Relaxed point defects in MgSi (P21/m)

Each is one defect in a periodic cell, named by the atoms that it adds and removes. Nearby atoms may have rearranged, and its site needn't be the most stable one. Unless it was free, the lattice is the bulk crystal's, which may come from another functional.

One interstitial Ne atom (Mg36NeSi36), relaxed in r2SCAN with the lattice free:
73
Lattice="10.3486 0 -0.0618 0 10.885 0 -6.771 0 12.3073" pbc="T T T"
Mg 8.974 2.718 0.637
Mg 9.003 6.324 0.642
Mg 9.003 9.996 0.642
Mg 3.783 2.718 0.664
Mg 3.807 5.887 0.653
Mg 3.807 10.433 0.653
Ne 4.324 8.16 1.1
Si 1.195 2.718 1.533
Si 6.374 2.718 1.496
Si 6.399 6.254 1.495
Si 6.399 10.066 1.495
Si 1.252 6.371 1.563
Si 1.252 9.95 1.563
Si 7.595 0.939 2.52
Si 7.595 4.496 2.52
Si 7.42 8.16 2.51
Si 2.38 0.925 2.575
Si 2.38 4.51 2.575
Si 2.167 8.16 2.845
Mg -0.211 0.912 3.384
Mg 4.973 0.914 3.371
Mg -0.211 4.524 3.384
Mg 4.973 4.521 3.371
Mg -0.376 8.16 3.498
Mg 4.853 8.16 3.637
Mg 7.539 2.718 4.73
Mg 7.512 6.297 4.71
Mg 7.512 10.023 4.71
Mg 2.366 2.718 4.76
Mg 2.344 6.261 4.818
Mg 2.344 10.059 4.818
Si 4.979 2.718 5.616
Si -0.215 6.295 5.647
Si -0.215 10.025 5.647
Si -0.185 2.718 5.652
Si 4.987 6.307 5.673
Si 4.987 10.013 5.673
Si -1.402 0.93 6.633
Si 3.774 0.927 6.606
Si -1.402 4.506 6.633
Si 3.774 4.508 6.606
Si -1.371 8.16 6.557
Si 3.821 8.16 6.608
Mg -3.943 0.919 7.51
Mg 1.222 0.923 7.502
Mg -3.943 4.516 7.51
Mg 1.222 4.512 7.502
Mg -3.901 8.16 7.528
Mg 1.241 8.16 7.47
Mg 3.796 2.718 8.843
Mg 3.831 6.336 8.836
Mg -1.329 6.354 8.805
Mg -1.329 9.967 8.805
Mg 3.831 9.984 8.836
Mg -1.353 2.718 8.857
Si -3.984 2.718 9.702
Si 1.208 2.718 9.696
Si -3.949 6.309 9.67
Si 1.237 6.362 9.68
Si -3.949 10.011 9.67
Si 1.237 9.959 9.68
Si -2.754 8.16 10.547
Si -2.763 0.931 10.666
Si 2.403 0.901 10.691
Si -2.762 4.504 10.666
Si 2.403 4.534 10.691
Si 2.455 8.16 10.71
Mg -0.179 0.914 11.536
Mg -0.179 4.521 11.536
Mg -0.154 8.16 11.492
Mg -5.386 0.937 11.569
Mg -5.386 4.499 11.569
Mg -5.271 8.16 11.618
